Relaxed structures from a DFT study of interstitial N at the coincidence interface of tetragonal WSi2(110) with Ti-terminated TiN(111)

They can include metastable forms and reference structures, such as a clean host or a free molecule. Learned potentials proposed many of the starting structures, and made any amorphous part.

A periodic cell (NSi54W27), relaxed in r2SCAN:
82
Lattice="9.6348 0 0 0 9.6348 0 4.8174 4.8174 11.7056" pbc="T T T"
Si 3.298 3.166 1.106
Si 6.485 3.166 1.115
Si 9.672 3.166 1.106
Si 3.271 6.373 1.097
Si 6.485 6.388 1.104
Si 9.698 6.372 1.096
Si 3.272 9.594 1.096
Si 6.485 9.579 1.104
Si 9.698 9.594 1.096
W 4.893 1.547 2.402
W 8.077 1.547 2.402
W 1.667 1.562 2.392
W 1.667 4.77 2.392
W 4.892 4.785 2.402
W 8.077 4.785 2.402
W 1.667 7.984 2.373
W 4.872 7.983 2.386
W 8.097 7.984 2.386
Si 3.282 3.166 3.672
Si 6.484 3.166 3.68
Si 9.687 3.166 3.672
Si 3.27 6.372 3.666
Si 6.484 6.381 3.678
Si 9.699 6.372 3.666
Si 3.27 9.596 3.666
Si 6.484 9.586 3.678
Si 9.699 9.596 3.666
Si 4.88 4.769 4.994
Si 8.09 4.769 4.994
Si 11.302 4.761 4.979
Si 4.873 7.983 4.982
Si 8.096 7.983 4.982
Si 11.302 7.983 4.974
Si 4.88 11.198 4.994
Si 8.09 11.198 4.994
Si 11.302 11.205 4.979
W 3.27 3.166 6.281
W 6.485 3.166 6.29
W 9.699 3.166 6.281
W 3.252 6.362 6.26
W 6.484 6.384 6.295
W 9.717 6.361 6.26
W 3.252 9.606 6.26
W 6.485 9.584 6.295
W 9.717 9.606 6.26
Si 4.766 7.984 7.496
Si 8.203 7.983 7.497
Si 4.853 4.769 7.56
Si 8.115 4.769 7.561
Si 11.302 4.764 7.573
Si 11.302 7.984 7.562
Si 4.854 11.198 7.561
Si 8.116 11.198 7.561
Si 11.302 11.204 7.572
Si 6.484 6.3 8.814
Si 6.485 9.666 8.814
Si 9.704 6.366 8.888
Si 12.901 6.366 8.888
Si 9.704 9.6 8.888
Si 12.9 9.601 8.888
Si 6.485 12.801 8.899
Si 9.691 12.801 8.903
Si 12.913 12.801 8.903
N 6.485 7.983 9.32
W 4.885 4.789 10.178
W 8.082 4.79 10.178
W 11.301 4.761 10.193
W 11.302 7.984 10.168
W 4.887 11.176 10.178
W 8.084 11.178 10.178
W 11.302 11.206 10.193
W 4.69 7.983 10.293
W 8.28 7.984 10.294
Si 6.485 6.404 11.523
Si 9.728 6.361 11.509
Si 12.876 6.36 11.508
Si 6.484 9.563 11.523
Si 9.728 9.607 11.509
Si 12.876 9.607 11.509
Si 6.484 12.801 11.471
Si 9.697 12.801 11.476
Si 12.907 12.801 11.476

A periodic cell (NSi54W27), relaxed in r2SCAN:
82
Lattice="9.6348 0 0 0 9.6348 0 4.8174 4.8174 11.7056" pbc="T T T"
Si 3.261 3.179 1.097
Si 6.457 3.179 1.108
Si 3.255 6.384 1.083
Si 6.469 6.399 1.09
Si 9.687 6.389 1.089
Si 3.255 9.609 1.083
Si 6.469 9.593 1.09
Si 9.687 9.603 1.089
Si 9.686 3.179 1.168
W 1.666 1.57 2.39
W 4.863 1.571 2.378
W 8.068 1.559 2.404
W 1.666 4.789 2.39
W 4.862 4.787 2.378
W 8.067 4.8 2.404
W 1.66 7.996 2.372
W 4.859 7.996 2.356
W 8.091 7.997 2.362
Si 6.49 6.378 3.648
Si 6.49 9.615 3.648
Si 3.266 3.18 3.671
Si 6.475 3.179 3.67
Si 9.683 3.18 3.677
Si 3.257 6.386 3.658
Si 9.693 6.391 3.664
Si 3.257 9.607 3.658
Si 9.693 9.602 3.664
Si 4.921 7.996 4.855
Si 4.872 4.773 4.982
Si 8.09 4.777 4.978
Si 11.289 4.767 4.985
Si 8.105 7.996 4.962
Si 11.287 7.996 4.981
Si 4.871 11.22 4.982
Si 8.09 11.216 4.978
Si 11.289 11.225 4.985
W 6.527 6.356 6.195
W 6.526 9.636 6.195
W 3.267 3.18 6.281
W 6.475 3.179 6.284
W 9.691 3.179 6.286
W 3.252 6.377 6.268
W 9.704 6.386 6.273
W 3.251 9.616 6.268
W 9.703 9.607 6.272
Si 4.798 7.997 7.164
Si 8.11 7.997 7.535
Si 4.899 4.82 7.573
Si 8.083 4.787 7.562
Si 11.291 4.779 7.575
Si 11.293 7.997 7.575
Si 4.899 11.174 7.573
Si 8.083 11.207 7.562
Si 11.292 11.215 7.575
N 5.542 7.996 8.638
Si 6.506 6.46 8.845
Si 6.506 9.533 8.844
Si 9.686 6.388 8.895
Si 12.853 6.361 8.932
Si 9.686 9.604 8.894
Si 12.852 9.631 8.932
Si 6.475 12.813 8.893
Si 9.685 12.813 8.894
Si 12.912 12.814 8.885
W 4.876 4.795 10.174
W 8.081 4.788 10.183
W 11.29 4.777 10.188
W 8.121 7.996 10.22
W 11.263 7.996 10.187
W 4.877 11.198 10.174
W 8.081 11.205 10.183
W 11.29 11.215 10.188
W 4.726 7.996 10.44
Si 6.462 6.395 11.47
Si 9.688 6.381 11.482
Si 12.867 6.375 11.533
Si 6.461 9.598 11.469
Si 9.688 9.613 11.482
Si 12.868 9.618 11.534
Si 6.472 12.814 11.462
Si 9.662 12.814 11.458
Si 12.902 12.814 11.468

A periodic cell (NSi54W27), relaxed in r2SCAN:
82
Lattice="9.6348 0 0 0 9.6348 0 4.8174 4.8174 11.7056" pbc="T T T"
Si 5.509 2.222 1.026
Si 8.693 2.191 1.026
Si 2.291 5.441 1.026
Si 8.704 5.419 1.02
Si 5.533 5.465 1.038
Si 2.26 8.624 1.027
Si 5.488 8.635 1.021
Si 8.636 8.568 1.065
Si 2.531 2.463 1.151
Si 7.112 3.814 2.344
Si 10.29 3.809 2.334
Si 3.883 7.043 2.345
Si 10.309 7.022 2.345
Si 3.877 10.221 2.334
Si 7.091 10.24 2.345
Si 10.279 10.211 2.318
Si 3.987 3.919 2.38
Si 7.091 7.022 2.356
W 2.281 2.213 3.587
W 5.491 2.216 3.631
W 8.694 2.214 3.638
W 2.285 5.422 3.631
W 8.702 5.425 3.637
W 2.282 8.626 3.637
W 5.494 8.633 3.637
W 8.69 8.621 3.647
W 5.513 5.443 3.657
Si 3.888 3.819 4.923
Si 7.1 3.817 4.926
Si 10.305 3.82 4.912
Si 3.885 7.031 4.926
Si 7.103 7.035 4.937
Si 10.309 7.027 4.921
Si 3.888 10.237 4.912
Si 7.095 10.24 4.921
Si 10.305 10.237 4.902
Si 8.706 5.419 6.247
Si 11.913 5.423 6.238
Si 5.488 8.637 6.247
Si 8.706 8.636 6.236
Si 11.917 8.634 6.233
Si 5.492 11.844 6.238
Si 8.703 11.849 6.233
Si 11.921 11.852 6.222
Si 5.489 5.419 6.257
W 3.872 3.804 7.512
W 7.1 3.808 7.521
W 10.311 3.816 7.522
W 3.877 7.03 7.521
W 10.309 7.033 7.528
W 3.885 10.243 7.521
W 7.103 10.24 7.528
W 10.33 10.261 7.502
W 7.099 7.03 7.572
Si 5.462 5.393 8.841
Si 8.695 5.404 8.825
Si 11.908 5.423 8.814
Si 5.472 8.626 8.824
Si 11.929 8.632 8.815
Si 8.805 8.736 8.779
Si 5.491 11.84 8.814
Si 11.908 11.84 8.803
Si 8.7 11.861 8.815
Si 7.349 7.279 10.008
Si 10.327 7.04 10.133
Si 13.511 7.009 10.132
Si 13.521 10.237 10.138
Si 7.109 10.258 10.133
Si 10.351 10.282 10.121
Si 7.077 13.442 10.133
Si 13.453 13.385 10.093
Si 10.305 13.453 10.139
W 5.272 5.203 11.432
W 8.731 5.413 11.432
W 11.876 5.416 11.432
N 6.671 6.601 11.432
W 11.927 8.639 11.432
W 5.482 8.662 11.432
W 8.815 8.746 11.432
W 5.485 11.807 11.432
W 11.901 11.833 11.432
W 8.708 11.858 11.432

A periodic cell (NSi54W27), relaxed in r2SCAN:
82
Lattice="9.6348 0 0 0 9.6348 0 4.8174 4.8174 11.7056" pbc="T T T"
Si 3.276 3.107 1.082
Si 6.476 3.138 1.104
Si 9.675 3.107 1.082
Si 6.476 6.339 1.106
Si 3.322 6.378 1.112
Si 9.63 6.378 1.112
Si 6.475 9.544 1.124
Si 3.266 9.56 1.111
Si 9.685 9.56 1.111
W 1.658 4.73 2.33
W 1.658 1.509 2.41
W 4.881 1.516 2.41
W 8.07 1.515 2.41
W 4.87 4.743 2.396
W 8.081 4.743 2.396
W 1.658 7.945 2.394
W 4.878 7.96 2.411
W 8.072 7.96 2.411
Si 3.265 3.124 3.668
Si 6.475 3.129 3.683
Si 9.685 3.124 3.668
Si 3.263 6.342 3.676
Si 6.475 6.342 3.687
Si 9.688 6.342 3.676
Si 3.263 9.553 3.689
Si 6.475 9.557 3.707
Si 9.688 9.553 3.689
Si 4.871 4.735 4.997
Si 8.081 4.735 4.997
Si 11.293 4.739 4.979
Si 4.868 7.941 5.018
Si 8.083 7.941 5.018
Si 11.293 7.946 5.003
Si 4.871 11.159 5.01
Si 8.08 11.159 5.01
Si 11.293 11.158 4.999
W 3.255 3.143 6.274
W 6.475 3.128 6.292
W 9.696 3.143 6.275
W 3.253 6.333 6.276
W 6.476 6.327 6.276
W 9.698 6.333 6.276
W 3.263 9.56 6.29
W 9.687 9.56 6.29
W 6.476 9.546 6.356
Si 4.867 4.743 7.574
Si 8.083 4.743 7.574
Si 11.292 4.728 7.562
Si 4.857 7.925 7.604
Si 8.093 7.926 7.604
Si 11.293 7.956 7.582
Si 4.813 11.195 7.574
Si 8.138 11.196 7.574
Si 11.293 11.157 7.579
Si 6.478 9.834 8.843
Si 6.475 6.312 8.886
Si 9.734 6.311 8.872
Si 12.851 6.309 8.872
Si 9.679 9.556 8.898
Si 12.908 9.556 8.899
Si 6.476 12.802 8.898
Si 9.712 12.789 8.892
Si 12.874 12.788 8.891
W 4.86 4.738 10.196
W 8.09 4.739 10.196
W 11.293 4.719 10.196
W 4.689 7.802 10.196
W 8.261 7.807 10.196
W 11.294 7.964 10.196
N 6.472 8.761 10.197
W 11.292 11.163 10.196
W 4.81 11.262 10.195
W 8.14 11.262 10.195
Si 6.475 6.312 11.505
Si 9.733 6.311 11.519
Si 12.851 6.31 11.52
Si 9.678 9.556 11.493
Si 12.908 9.556 11.493
Si 6.478 9.835 11.549
Si 6.475 12.803 11.493
Si 9.711 12.789 11.5
Si 12.874 12.789 11.5

A periodic cell (NSi54W27), relaxed in r2SCAN:
82
Lattice="9.6348 0 0 0 9.6348 0 4.8174 4.8174 11.7056" pbc="T T T"
W 3.02 9.632 0.093
W 6.61 9.632 0.094
Si 1.571 1.62 1.309
Si 4.814 1.577 1.323
Si 8.058 1.621 1.309
Si 1.602 4.815 1.276
Si 4.814 4.814 1.271
Si 8.026 4.815 1.276
Si 1.571 8.009 1.308
Si 8.058 8.009 1.309
Si 4.815 8.052 1.323
Si 3.211 3.203 2.602
Si 6.418 3.204 2.602
Si 9.632 3.219 2.61
Si 3.211 6.425 2.602
Si 6.419 6.425 2.602
Si 9.632 6.41 2.61
Si 3.185 9.631 2.611
Si 6.445 9.632 2.611
Si 9.632 9.632 2.621
W 8.04 1.616 3.907
W 11.224 1.616 3.908
W 1.609 4.815 3.891
W 4.814 4.815 3.879
W 8.02 4.814 3.892
W 4.814 8.028 3.897
W 8.04 8.013 3.908
W 11.224 8.013 3.907
W 4.815 11.236 3.897
Si 3.211 3.202 5.172
Si 6.417 3.202 5.172
Si 9.632 3.212 5.184
Si 3.211 6.427 5.172
Si 6.417 6.427 5.172
Si 9.632 6.417 5.184
Si 3.2 9.632 5.178
Si 6.429 9.632 5.178
Si 9.632 9.632 5.186
Si 4.815 4.814 6.479
Si 8.02 4.814 6.488
Si 11.243 4.814 6.488
Si 4.814 8.036 6.485
Si 8.027 8.029 6.5
Si 11.237 8.029 6.5
Si 4.814 11.227 6.485
Si 8.027 11.235 6.5
Si 11.237 11.235 6.5
W 9.632 3.214 7.801
W 3.229 6.437 7.766
W 6.399 6.437 7.766
W 9.632 6.414 7.8
W 3.211 9.632 7.787
W 6.417 9.632 7.787
W 9.632 9.632 7.795
W 3.23 12.827 7.766
W 6.4 12.827 7.766
Si 7.913 4.815 9.002
Si 11.35 4.814 9.002
Si 4.814 4.815 9.068
Si 4.814 8.035 9.078
Si 8.001 8.029 9.066
Si 11.263 8.029 9.066
Si 4.814 11.229 9.078
Si 8 11.235 9.066
Si 11.262 11.235 9.066
Si 9.633 6.497 10.32
Si 9.631 12.766 10.32
Si 6.413 6.431 10.393
Si 12.851 6.431 10.393
Si 6.426 9.632 10.409
Si 9.632 9.632 10.404
Si 12.838 9.632 10.408
Si 6.413 12.832 10.393
Si 12.851 12.832 10.393
N 9.633 4.814 10.826
W 4.814 4.815 11.673
W 4.815 8.037 11.698
W 8.035 8.007 11.684
W 11.231 8.008 11.683
W 4.814 11.227 11.698
W 8.032 11.255 11.683
W 11.229 11.256 11.683

A periodic cell (N28Si48Ti36W24), relaxed in r2SCAN with the first 30 atoms held:
136
Lattice="9.0291 0 0 4.4596 7.8509 0 1.1133 0.648 23.2139" pbc="T T T"
N 1.393 0.815 18.825
N 4.409 0.815 18.827
N 7.416 0.819 18.832
N 2.883 3.438 18.827
N 5.902 3.44 18.822
N 8.902 3.415 18.766
N 4.371 6.05 18.832
N 7.362 6.061 18.766
N 10.405 6.061 18.758
Ti 8.887 5.177 19.726
Ti 10.403 2.574 19.937
Ti 7.372 7.781 19.937
Ti 4.415 2.574 20.029
Ti 7.415 2.587 19.98
Ti 5.908 5.177 19.98
Ti 11.872 5.18 19.973
Ti 10.364 7.771 19.973
Ti 13.375 7.789 20.056
Si 8.938 2.495 22.19
Si 11.162 3.832 22.215
Si 6.611 3.853 22.22
Si 6.58 6.546 22.19
Si 11.195 6.52 22.194
Si 8.841 7.819 22.215
W 6.651 1.257 22.339
W 4.374 5.169 22.339
W 8.888 5.178 22.281
W 2.152 1.257 22.361
Si 4.374 2.55 22.499
Si 13.404 7.806 22.52
Si 6.668 1.269 1.33
W 8.915 2.577 1.339
Si 6.659 3.888 1.291
Si 11.164 3.884 1.332
Si 4.386 5.188 1.331
Si 8.892 5.187 1.286
W 6.634 6.496 1.338
Si 8.881 7.806 1.332
Si 2.14 1.257 1.389
W 4.418 2.583 1.368
W 11.132 6.491 1.371
Si 13.414 7.82 1.396
W 1.033 0.62 3.625
W 5.546 0.618 3.614
Si 3.295 1.937 3.626
Si 7.801 1.94 3.606
Si 5.524 3.234 3.622
Si 10.028 3.235 3.605
W 3.26 4.545 3.617
W 7.774 4.544 3.607
Si 5.521 5.852 3.605
Si 10.021 5.851 3.616
Si 7.75 7.15 3.604
Si 12.26 7.154 3.618
Si 2.157 1.284 5.875
Si 6.658 1.28 5.882
W 4.407 2.589 5.889
W 8.919 2.59 5.879
Si 6.656 3.901 5.873
Si 11.18 3.898 5.892
Si 4.377 5.192 5.889
Si 8.884 5.196 5.869
W 6.631 6.515 5.875
W 11.145 6.513 5.871
Si 8.891 7.835 5.886
Si 13.406 7.83 5.875
W 1.039 0.641 8.116
W 7.765 4.554 8.13
Si 10.037 5.875 8.115
Si 7.738 7.181 8.129
Si 12.252 7.164 8.099
W 5.547 0.639 8.153
Si 3.288 1.941 8.217
Si 7.794 1.95 8.166
Si 10.043 3.249 8.165
Si 5.524 3.251 8.199
W 3.259 4.556 8.16
Si 5.511 5.862 8.161
Si 8.92 5.203 10.239
Si 13.385 7.8 10.194
W 8.919 2.611 10.375
W 4.409 2.652 10.411
W 6.644 6.523 10.362
W 11.149 6.51 10.356
Si 8.905 7.712 10.38
Si 2.032 1.239 10.516
Si 6.792 1.223 10.517
Si 6.679 3.924 10.51
Si 11.162 3.942 10.524
Si 4.362 5.261 10.528
N 4.413 0.947 11.756
Ti 8.874 5.144 12.712
Ti 13.395 7.8 12.679
Ti 7.391 2.574 12.754
Ti 10.425 2.567 12.768
Ti 5.862 5.146 12.757
Ti 11.927 5.157 12.794
Ti 7.379 7.818 12.793
Ti 10.365 7.823 12.786
Ti 4.398 2.477 13.009
N 8.916 1.683 13.905
N 7.378 4.302 13.916
N 10.409 4.303 13.913
N 5.843 6.908 13.916
N 8.879 6.911 13.903
N 11.915 6.916 13.92
N 2.863 1.676 14.001
N 5.942 1.678 13.992
N 4.386 4.311 13.961
Ti 1.392 0.807 15.129
Ti 7.425 0.805 15.134
Ti 8.902 3.436 15.073
Ti 4.37 6.04 15.13
Ti 7.376 6.04 15.078
Ti 10.389 6.04 15.083
Ti 4.404 0.79 15.197
Ti 2.861 3.444 15.167
Ti 5.914 3.45 15.166
N 8.889 5.173 16.331
N 7.414 2.545 16.368
N 10.404 2.544 16.369
N 4.399 2.562 16.412
N 5.873 5.186 16.376
N 11.91 5.187 16.374
N 7.347 7.789 16.377
N 10.399 7.789 16.374
N 13.386 7.791 16.376
Ti 8.919 1.694 17.607
Ti 7.374 4.294 17.568
Ti 10.42 4.3 17.568
Ti 5.872 6.922 17.605
Ti 8.884 6.942 17.575
Ti 11.882 6.918 17.612
Ti 2.904 1.693 17.653
Ti 5.902 1.688 17.665
Ti 4.381 4.299 17.663

A periodic cell (N28Si48Ti36W24), relaxed in r2SCAN with the first 30 atoms held:
136
Lattice="9.0291 0 0 4.4596 7.8509 0 1.1133 0.648 23.2139" pbc="T T T"
N 1.393 0.815 18.825
N 4.409 0.815 18.827
N 7.416 0.819 18.832
N 2.883 3.438 18.827
N 5.902 3.44 18.822
N 8.902 3.415 18.766
N 4.371 6.05 18.832
N 7.362 6.061 18.766
N 10.405 6.061 18.758
Ti 8.887 5.177 19.726
Ti 10.403 2.574 19.937
Ti 7.372 7.781 19.937
Ti 4.415 2.574 20.029
Ti 7.415 2.587 19.98
Ti 5.908 5.177 19.98
Ti 11.872 5.18 19.973
Ti 10.364 7.771 19.973
Ti 13.375 7.789 20.056
Si 8.938 2.495 22.19
Si 11.162 3.832 22.215
Si 6.611 3.853 22.22
Si 6.58 6.546 22.19
Si 11.195 6.52 22.194
Si 8.841 7.819 22.215
W 6.651 1.257 22.339
W 4.374 5.169 22.339
W 8.888 5.178 22.281
W 2.152 1.257 22.361
Si 4.374 2.55 22.499
Si 13.404 7.806 22.52
Si 6.667 1.225 1.332
W 8.914 2.534 1.336
Si 6.66 3.844 1.288
Si 11.165 3.841 1.328
Si 4.388 5.145 1.329
Si 8.893 5.143 1.287
W 6.634 6.453 1.336
Si 8.881 7.762 1.327
Si 2.142 1.213 1.387
W 4.419 2.54 1.368
W 11.133 6.448 1.366
Si 13.416 7.775 1.395
W 1.034 0.535 3.622
W 5.546 0.531 3.61
Si 3.296 1.85 3.62
Si 7.801 1.853 3.599
Si 5.527 3.149 3.621
Si 10.031 3.15 3.599
W 3.263 4.461 3.609
W 7.776 4.458 3.605
Si 5.526 5.768 3.602
Si 10.022 5.766 3.611
Si 7.751 7.064 3.603
Si 12.261 7.068 3.615
Si 6.654 1.149 5.873
Si 2.161 1.153 5.873
W 4.406 2.465 5.876
W 8.919 2.464 5.868
Si 6.662 3.776 5.876
Si 11.184 3.773 5.877
Si 4.385 5.07 5.875
Si 8.884 5.071 5.87
W 6.637 6.387 5.878
W 11.147 6.382 5.866
Si 8.889 7.704 5.888
Si 13.409 7.702 5.871
W 1.053 0.468 8.111
W 5.546 0.464 8.135
Si 7.78 1.766 8.114
Si 10.054 3.083 8.123
W 3.275 4.389 8.138
Si 10.041 5.707 8.113
Si 12.255 7.001 8.096
Si 3.292 1.766 8.191
Si 5.521 3.07 8.178
W 7.77 4.383 8.152
Si 5.519 5.698 8.163
Si 7.765 7.004 8.179
Si 13.391 7.611 10.189
W 8.923 2.342 10.271
Si 8.938 5.014 10.309
W 11.147 6.327 10.346
W 4.407 2.358 10.408
Si 6.528 3.761 10.433
Si 11.277 3.762 10.418
W 6.649 6.34 10.389
Si 2.077 1.073 10.534
Si 6.74 1.055 10.517
Si 8.924 7.606 10.521
Si 4.367 5.097 10.574
N 8.927 3.71 11.743
Ti 7.419 2.639 12.671
Ti 10.415 2.62 12.699
Ti 13.414 7.851 12.67
Ti 5.894 5.207 12.8
Ti 11.912 5.219 12.814
Ti 7.413 7.871 12.772
Ti 10.365 7.869 12.799
Ti 8.879 5.25 12.85
Ti 4.405 2.633 12.969
N 8.925 1.744 13.886
N 5.879 6.972 13.907
N 11.905 6.975 13.905
N 2.897 1.742 13.964
N 5.923 1.746 13.955
N 4.391 4.369 13.975
N 7.381 4.351 13.969
N 10.433 4.357 13.964
N 8.889 7.009 13.959
Ti 1.416 0.859 15.106
Ti 7.417 0.859 15.105
Ti 8.911 3.472 15.113
Ti 4.373 6.091 15.124
Ti 7.388 6.136 15.123
Ti 10.394 6.13 15.13
Ti 4.408 0.843 15.17
Ti 2.88 3.483 15.166
Ti 5.909 3.486 15.17
N 8.893 5.207 16.347
N 4.404 2.6 16.413
N 7.415 2.569 16.367
N 10.413 2.569 16.367
N 5.875 5.218 16.374
N 11.917 5.219 16.373
N 7.351 7.836 16.38
N 10.406 7.837 16.378
N 13.39 7.829 16.363
Ti 2.905 1.705 17.641
Ti 8.921 1.706 17.608
Ti 7.375 4.308 17.58
Ti 10.425 4.314 17.579
Ti 5.874 6.939 17.605
Ti 11.888 6.935 17.614
Ti 8.886 6.956 17.58
Ti 5.906 1.699 17.654
Ti 4.382 4.318 17.669

A periodic cell (N28Si48Ti36W24), relaxed in r2SCAN with the first 30 atoms held:
136
Lattice="9.0291 0 0 4.4596 7.8509 0 1.1133 0.648 23.2139" pbc="T T T"
N 1.393 0.815 18.825
N 4.409 0.815 18.827
N 7.416 0.819 18.832
N 2.883 3.438 18.827
N 5.902 3.44 18.822
N 8.902 3.415 18.766
N 4.371 6.05 18.832
N 7.362 6.061 18.766
N 10.405 6.061 18.758
Ti 8.887 5.177 19.726
Ti 10.403 2.574 19.937
Ti 7.372 7.781 19.937
Ti 4.415 2.574 20.029
Ti 7.415 2.587 19.98
Ti 5.908 5.177 19.98
Ti 11.872 5.18 19.973
Ti 10.364 7.771 19.973
Ti 13.375 7.789 20.056
Si 8.938 2.495 22.19
Si 11.162 3.832 22.215
Si 6.611 3.853 22.22
Si 6.58 6.546 22.19
Si 11.195 6.52 22.194
Si 8.841 7.819 22.215
W 6.651 1.257 22.339
W 4.374 5.169 22.339
W 8.888 5.178 22.281
W 2.152 1.257 22.361
Si 4.374 2.55 22.499
Si 13.404 7.806 22.52
Si 6.664 1.26 1.328
W 8.91 2.568 1.333
Si 6.654 3.878 1.288
Si 11.159 3.874 1.329
Si 4.383 5.179 1.328
Si 8.888 5.178 1.283
W 6.629 6.486 1.333
Si 8.876 7.796 1.329
Si 2.135 1.247 1.387
W 4.413 2.574 1.364
W 11.128 6.482 1.366
Si 13.41 7.81 1.394
W 1.022 0.6 3.616
W 5.535 0.6 3.608
Si 3.284 1.917 3.621
Si 7.79 1.92 3.602
Si 5.516 3.216 3.613
Si 10.018 3.215 3.599
W 3.251 4.524 3.608
W 7.765 4.524 3.598
Si 5.512 5.834 3.602
Si 10.011 5.832 3.608
Si 7.74 7.131 3.6
Si 12.251 7.136 3.613
Si 2.139 1.25 5.87
Si 6.643 1.251 5.878
W 4.389 2.56 5.876
W 8.905 2.554 5.866
Si 6.64 3.871 5.858
Si 11.161 3.872 5.878
Si 4.364 5.167 5.879
Si 8.871 5.169 5.864
W 6.614 6.49 5.867
W 11.133 6.485 5.856
Si 8.874 7.801 5.879
Si 13.392 7.8 5.869
W 1.026 0.603 8.127
W 5.52 0.596 8.131
W 3.24 4.514 8.132
W 7.764 4.524 8.086
Si 10.021 5.838 8.093
Si 12.236 7.127 8.096
Si 3.257 1.902 8.152
Si 7.773 1.913 8.151
Si 5.508 3.211 8.194
Si 10.024 3.211 8.159
Si 5.497 5.823 8.151
Si 7.738 7.138 8.158
Si 8.899 5.185 10.208
Si 13.366 7.785 10.207
W 11.113 6.474 10.34
W 4.394 2.562 10.373
W 8.888 2.571 10.373
Si 6.701 3.906 10.434
W 6.621 6.467 10.373
Si 2.105 1.231 10.508
Si 6.721 1.15 10.498
Si 11.16 3.9 10.509
Si 4.316 5.284 10.498
Si 8.898 7.785 10.508
N 5.773 3.365 11.825
Ti 8.895 5.183 12.696
Ti 13.404 7.807 12.689
Ti 7.384 2.572 12.793
Ti 10.445 2.557 12.764
Ti 5.877 5.16 12.792
Ti 11.905 5.183 12.794
Ti 7.378 7.827 12.763
Ti 10.38 7.801 12.794
Ti 4.459 2.602 13.036
N 8.944 1.678 13.924
N 7.401 4.313 13.917
N 10.409 4.303 13.908
N 8.878 6.934 13.908
N 11.905 6.935 13.915
N 5.872 6.957 13.925
N 2.889 1.687 13.967
N 5.936 1.667 14.005
N 4.376 4.347 14.005
Ti 1.41 0.827 15.124
Ti 7.431 0.814 15.14
Ti 8.916 3.445 15.081
Ti 4.373 6.067 15.14
Ti 7.395 6.06 15.081
Ti 10.39 6.054 15.079
Ti 4.398 0.79 15.172
Ti 2.854 3.442 15.173
Ti 5.92 3.451 15.206
N 8.895 5.183 16.335
N 4.4 2.566 16.416
N 7.422 2.551 16.379
N 10.411 2.552 16.378
N 5.879 5.202 16.379
N 11.912 5.199 16.371
N 7.357 7.8 16.378
N 10.4 7.797 16.371
N 13.391 7.799 16.38
Ti 8.923 1.696 17.606
Ti 7.374 4.297 17.579
Ti 10.421 4.305 17.566
Ti 5.877 6.928 17.606
Ti 8.885 6.943 17.567
Ti 11.883 6.921 17.619
Ti 2.909 1.698 17.653
Ti 5.904 1.691 17.668
Ti 4.382 4.305 17.668
